Relaxed surfaces of Ti3P4 (R-3m)

Miller indices refer to the conventional cell with roughly a = 3.5 Å, c = 33.1 Å. A slab's termination, or an adsorbate's site, needn't be the most stable one. Unless it was free, the lattice is the bulk crystal's, which may come from another functional.

A (0001) slab (4 P and 3 Ti atoms), relaxed in RPBE:
7
Lattice="3.5332 0 0 -1.7666 3.0598 0 0 0 23.6085" pbc="T T F"
P 0 0 7.397
Ti 1.767 1.02 8.679
P 0 2.04 10.309
Ti 1.767 1.02 11.804
P 0 0 13.299
Ti 1.767 1.02 14.929
P 0 2.04 16.211

A (0001) slab with CO added as an adsorbate (1 C, 1 O, 12 P and 9 Ti atoms), relaxed in RPBE with the first 12 atoms held:
23
Lattice="0 6.1197 0 -5.2998 3.0598 0 0 0 23.6085" pbc="T T F"
P 0 0 6.147
P -1.767 3.06 6.147
P -3.533 6.12 6.147
Ti -1.767 1.02 7.429
Ti -3.533 4.08 7.429
Ti 0 4.08 7.429
P -3.533 2.04 9.059
P 0 2.04 9.059
P -1.767 5.1 9.059
Ti -1.767 1.02 10.554
Ti -3.533 4.08 10.554
Ti 0 4.08 10.554
P 0 0.054 12.07
P -1.719 3.033 12.071
P -3.58 6.093 12.07
Ti -3.427 4.019 13.627
Ti -1.873 7.077 13.627
Ti -5.299 7.263 13.627
P -3.532 2.04 14.997
P -0.002 2.041 14.995
P -1.766 5.099 14.997
C -5.288 5.093 16.685
O -5.276 5.086 17.847

A (0001) slab with CO added as an adsorbate (1 C, 1 O, 12 P and 9 Ti atoms), relaxed in RPBE with the first 12 atoms held:
23
Lattice="0 6.1197 0 -5.2998 3.0598 0 0 0 23.6085" pbc="T T F"
P 0 0 6.147
P -1.767 3.06 6.147
P -3.533 6.12 6.147
Ti -1.767 1.02 7.429
Ti -3.533 4.08 7.429
Ti 0 4.08 7.429
P -3.533 2.04 9.059
P 0 2.04 9.059
P -1.767 5.1 9.059
Ti -1.767 1.02 10.554
Ti -3.533 4.08 10.554
Ti 0 4.08 10.554
P -5.285 3.068 12.044
P -1.781 3.068 12.044
P -3.533 6.102 12.044
Ti -1.767 1.02 13.61
Ti 0 4.08 13.61
Ti -3.533 4.08 13.746
P -0.097 2.096 14.99
P -1.67 5.156 14.99
P -3.533 8.048 14.99
C -3.533 4.08 15.87
O -3.533 4.08 17.053
